Relaxed crystal structures

Ta7Si2N10 (P63/mmc), relaxed in r2SCAN:
{"group": "P6_3/mmc", "cell": {"a": 2.941, "c": 54.625}, "sites": [["Ta", "2b", 0, 0, 0.25], ["Ta", "4e", 0, 0, 0.1972], ["Ta", "4e", 0, 0, 0.1444], ["Ta", "4e", 0, 0, 0.0916], ["N", "4f", "1/3", "2/3", 0.2236], ["N", "4f", "1/3", "2/3", 0.171], ["N", "4f", "1/3", "2/3", 0.1186], ["N", "4f", "1/3", "2/3", 0.0688], ["Si", "4f", "1/3", "2/3", 0.037], ["N", "4f", "1/3", "2/3", 0.5283]]}

Ta2MoSi2N6 (P63/mmc), relaxed in r2SCAN:
{"group": "P6_3/mmc", "cell": {"a": 2.927, "c": 31.484}, "sites": [["Mo", "2b", 0, 0, 0.25], ["Ta", "4e", 0, 0, 0.1595], ["N", "4f", "1/3", "2/3", 0.2062], ["N", "4f", "1/3", "2/3", 0.1196], ["Si", "4f", "1/3", "2/3", 0.0644], ["N", "4f", "1/3", "2/3", 0.5491]]}

TiTa2Si2N6 (R-3m), relaxed in r2SCAN:
{"group": "R-3m", "cell": {"a": 2.965, "c": 45.378}, "sites": [["Ti", "3a", 0, 0, 0], ["Ta", "6c", 0, 0, 0.3901], ["N", "6c", 0, 0, 0.6931], ["N", "6c", 0, 0, 0.751], ["Si", "6c", 0, 0, 0.7893], ["N", "6c", 0, 0, 0.133]]}

HfTa2Si2N6 (R-3m), relaxed in r2SCAN:
{"group": "R-3m", "cell": {"a": 3.007, "c": 45.754}, "sites": [["Hf", "3a", 0, 0, 0], ["Ta", "6c", 0, 0, 0.392], ["N", "6c", 0, 0, 0.6954], ["N", "6c", 0, 0, 0.7525], ["Si", "6c", 0, 0, 0.7905], ["N", "6c", 0, 0, 0.1338]]}

HfTa2N4H2 (P-3m1), relaxed in PBEsol:
{"group": "P-3m1", "cell": {"a": 3.074, "c": 10.615}, "sites": [["Hf", "1a", 0, 0, 0], ["Ta", "2d", "2/3", "1/3", 0.2466], ["N", "2d", "1/3", "2/3", 0.1225], ["N", "2d", "1/3", "2/3", 0.3591], ["H", "2d", "1/3", "2/3", 0.4559]]}

HfTa2N4H2 (P-3m1), relaxed in r2SCAN:
{"group": "P-3m1", "cell": {"a": 3.088, "c": 10.803}, "sites": [["Hf", "1a", 0, 0, 0], ["Ta", "2d", "2/3", "1/3", 0.244], ["N", "2d", "1/3", "2/3", 0.1193], ["N", "2d", "1/3", "2/3", 0.3544], ["H", "2d", "1/3", "2/3", 0.4484]]}

MgHf2Ta4N8H2 (P-3m1), relaxed in r2SCAN:
{"group": "P-3m1", "cell": {"a": 3.073, "c": 21.369}, "sites": [["Mg", "1a", 0, 0, 0], ["N", "2d", "1/3", "2/3", 0.0624], ["Ta", "2d", "2/3", "1/3", 0.1222], ["N", "2d", "1/3", "2/3", 0.1861], ["Hf", "2c", 0, 0, 0.2465], ["N", "2d", "2/3", "1/3", 0.3071], ["Ta", "2d", "1/3", "2/3", 0.3701], ["N", "2d", "2/3", "1/3", 0.4262], ["H", "2d", "2/3", "1/3", 0.4736]]}

Mg2Hf3Ta2N8H2 (P-3m1), relaxed in r2SCAN:
{"group": "P-3m1", "cell": {"a": 3.135, "c": 20.902}, "sites": [["Hf", "1a", 0, 0, 0], ["N", "2d", "1/3", "2/3", 0.0587], ["Mg", "2d", "2/3", "1/3", 0.1229], ["N", "2c", 0, 0, 0.1873], ["Hf", "2d", "1/3", "2/3", 0.2462], ["N", "2d", "2/3", "1/3", 0.307], ["Ta", "2c", 0, 0, 0.3704], ["N", "2d", "2/3", "1/3", 0.427], ["H", "2d", "2/3", "1/3", 0.4755]]}

MgHf2Ta2N6H2 (R-3m), relaxed in r2SCAN:
{"group": "R-3m", "cell": {"a": 3.119, "c": 47.642}, "sites": [["Mg", "3a", 0, 0, 0], ["N", "6c", 0, 0, 0.6948], ["Hf", "6c", 0, 0, 0.3875], ["N", "6c", 0, 0, 0.0809], ["Ta", "6c", 0, 0, 0.7754], ["N", "6c", 0, 0, 0.1337], ["H", "6c", 0, 0, 0.155]]}

HfTa2N4H2 (R-3m), relaxed in PBEsol:
{"group": "R-3m", "cell": {"a": 3.074, "c": 31.734}, "sites": [["Hf", "3a", 0, 0, 0], ["Ta", "6c", 0, 0, 0.4158], ["N", "6c", 0, 0, 0.7076], ["N", "6c", 0, 0, 0.7868], ["H", "6c", 0, 0, 0.8191]]}

Mg3Hf2Ta2O2N6H2 (R-3m), relaxed in PBEsol:
{"group": "R-3m", "cell": {"a": 3.086, "c": 61.641}, "sites": [["Mg", "3a", 0, 0, 0], ["O", "6c", 0, 0, 0.3528], ["Mg", "6c", 0, 0, 0.7057], ["N", "6c", 0, 0, 0.0608], ["Hf", "6c", 0, 0, 0.4143], ["N", "6c", 0, 0, 0.7686], ["Ta", "6c", 0, 0, 0.1229], ["N", "6c", 0, 0, 0.809], ["H", "6c", 0, 0, 0.8257]]}

Mg2Hf3Ta2N8H2 (R-3m), relaxed in r2SCAN:
{"group": "R-3m", "cell": {"a": 3.134, "c": 62.967}, "sites": [["Hf", "3a", 0, 0, 0], ["N", "6c", 0, 0, 0.3528], ["Mg", "6c", 0, 0, 0.7075], ["N", "6c", 0, 0, 0.0622], ["Hf", "6c", 0, 0, 0.4151], ["N", "6c", 0, 0, 0.7686], ["Ta", "6c", 0, 0, 0.1229], ["N", "6c", 0, 0, 0.8084], ["H", "6c", 0, 0, 0.8245]]}

Mg2Hf3Ta2N8H2 (Fmmm), relaxed in r2SCAN:
{"group": "Fmmm", "cell": {"a": 8.887, "b": 8.881, "c": 8.741}, "sites": [["Hf", "4b", 0, 0, 0.5], ["Mg", "8c", 0, 0.25, 0.25], ["Hf", "8d", 0.25, 0, 0.25], ["Ta", "8e", 0.25, 0.25, 0], ["N", "8f", 0.25, 0.25, 0.25], ["N", "8g", 0.2519, 0, 0], ["N", "8h", 0, 0.2556, 0], ["N", "8i", 0, 0, 0.2494], ["H", "8i", 0, 0, 0.1319]]}
